Relaxed structures from a DFT study of one Ta atom on free-standing pristine monolayer GaS

They can include metastable forms and reference structures, such as a clean host or a free molecule. Learned potentials proposed many of the starting structures, and made any amorphous part.

A slab (Ga32S32Ta, net moment 3 μB), relaxed in r2SCAN+rVV10:
65
Lattice="14.3082 0 0 -7.1541 12.3913 0 0 0 19" pbc="T T F"
S 2.039 1.156 6.381
S -2.884 9.842 7.071
S 5.312 1.01 7.635
S 7.129 4.106 7.624
S 8.932 7.187 7.567
S 0.216 10.264 7.584
S 6.95 10.338 7.624
S 9.012 1.025 7.722
S 3.494 4.053 7.748
S -1.654 7.024 7.665
S 1.824 7.152 7.712
S 5.348 7.187 7.673
S 3.55 10.293 7.67
S 12.673 0.955 7.841
S -0.003 4.047 7.819
S 10.778 4.09 7.761
Ga -4.433 11.077 7.85
Ta 0.86 0.204 8.02
Ga 3.231 1.857 8.639
Ga -3.473 8.082 8.569
Ga -1.559 11.294 8.558
Ga 7.129 2.048 8.7
Ga 5.325 5.099 8.734
Ga 8.913 5.133 8.712
Ga 0.054 8.22 8.735
Ga 7.162 8.257 8.688
Ga 3.582 8.239 8.767
Ga 1.849 11.347 8.794
Ga 10.77 2.061 8.87
Ga -1.737 5.082 8.896
Ga 1.766 5.128 8.857
Ga 5.236 11.264 8.88
Ga 0.059 2.274 9.281
Ga -5.722 11.787 10.678
Ga -3.65 8.355 10.984
Ga -1.858 11.364 10.977
Ga 3.424 2.084 11.145
Ga 7.103 2.095 11.131
Ga 7.123 8.345 11.12
Ga 5.33 5.184 11.164
Ga 8.894 5.193 11.154
Ga -0.037 8.304 11.172
Ga 3.544 8.297 11.209
Ga 1.735 11.373 11.228
Ga 10.697 2.075 11.312
Ga -1.817 5.229 11.328
Ga 1.709 5.2 11.311
Ga 5.263 11.373 11.31
Ga -0.14 2.282 11.649
S -3.837 10.516 11.739
S 5.284 1.015 12.081
S 8.934 7.302 12.135
S 7.167 10.416 12.13
S 7.115 4.149 12.235
S 5.366 7.265 12.218
S -1.903 7.387 12.203
S -0.126 10.374 12.2
S 8.846 1.055 12.277
S 3.554 4.146 12.254
S 10.655 4.183 12.304
S 1.747 7.301 12.294
S 1.713 1.094 12.359
S 3.481 10.323 12.358
S 12.392 1.024 12.482
S -0.067 4.377 12.619
